Relaxed point defects in TiSi3Fe4 (Im-3m)

Each is one defect in a periodic cell, named by the atoms that it adds and removes. Nearby atoms may have rearranged, and its site needn't be the most stable one. Unless it was free, the lattice is the bulk crystal's, which may come from another functional.

One interstitial C atom (CFe32Si24Ti8, net moment 2 μB), relaxed in r2SCAN with the lattice free:
65
Lattice="5.5676 5.567 -5.6058 5.567 5.5677 5.6059 5.5675 -5.5675 5.6052" pbc="T T T"
Fe 6.972 6.948 -4.169
Ti 2.804 2.792 -2.807
Si 5.57 2.789 -2.805
Si 5.571 5.559 -2.792
Fe 4.192 1.403 -1.403
Fe 6.969 1.398 -1.401
Fe 4.202 4.175 -1.405
Fe 6.947 4.177 -1.404
Fe 9.697 4.19 -1.401
Fe 6.969 6.962 -1.403
Si 2.778 0.016 -0.014
Ti 5.572 0.017 -0.011
Si 8.362 0.018 -0.006
Si 2.808 2.795 0.008
Si 5.572 2.793 -0.005
Si 8.33 2.795 0.017
Ti 5.571 5.565 -0.013
Si 8.36 5.563 -0.013
Si 8.367 8.359 -0.011
Ti 11.139 11.119 0.01
Si 11.142 2.792 0.352
Fe 1.392 -1.387 1.4
Fe 9.746 -1.385 1.395
Fe 4.18 1.401 1.4
Fe 6.963 1.402 1.396
Fe 9.736 1.384 1.432
Fe 6.962 4.183 1.399
Fe 9.735 4.197 1.435
Fe 12.539 4.198 1.441
Fe 6.976 6.956 1.364
Fe 9.744 6.965 1.4
Si 2.795 -0.002 2.813
Si 5.575 0.028 2.791
Si 8.345 0.001 2.813
Ti 2.797 2.792 2.811
Si 5.572 2.793 2.804
Ti 8.344 2.792 2.812
Si 5.574 5.551 2.782
Si 8.342 5.581 2.812
Si 11.138 5.588 2.81
Ti 13.898 8.359 2.789
Si 11.14 2.793 2.875
C 5.599 -2.749 4.202
Fe 7.008 -1.34 4.202
Fe 4.182 1.413 4.202
Fe 6.954 1.423 4.204
Fe 9.744 1.397 4.202
Fe 6.956 4.168 4.203
Fe 9.741 4.19 4.202
Fe 12.537 4.191 4.202
Fe 6.969 6.917 4.2
Fe 15.299 6.952 4.202
Si 11.14 2.793 5.529
Ti 5.572 0.024 5.606
Si 8.347 -0.001 5.591
Si 5.569 2.791 5.604
Si 8.338 2.791 5.591
Fe 9.749 -1.384 7.008
Fe 6.962 1.399 7.009
Fe 9.73 1.389 6.972
Fe 9.727 4.193 6.969
Fe 12.544 4.192 6.963
Si 11.139 2.796 8.053
Si 8.365 0.015 8.411
Fe 9.744 -1.378 9.806
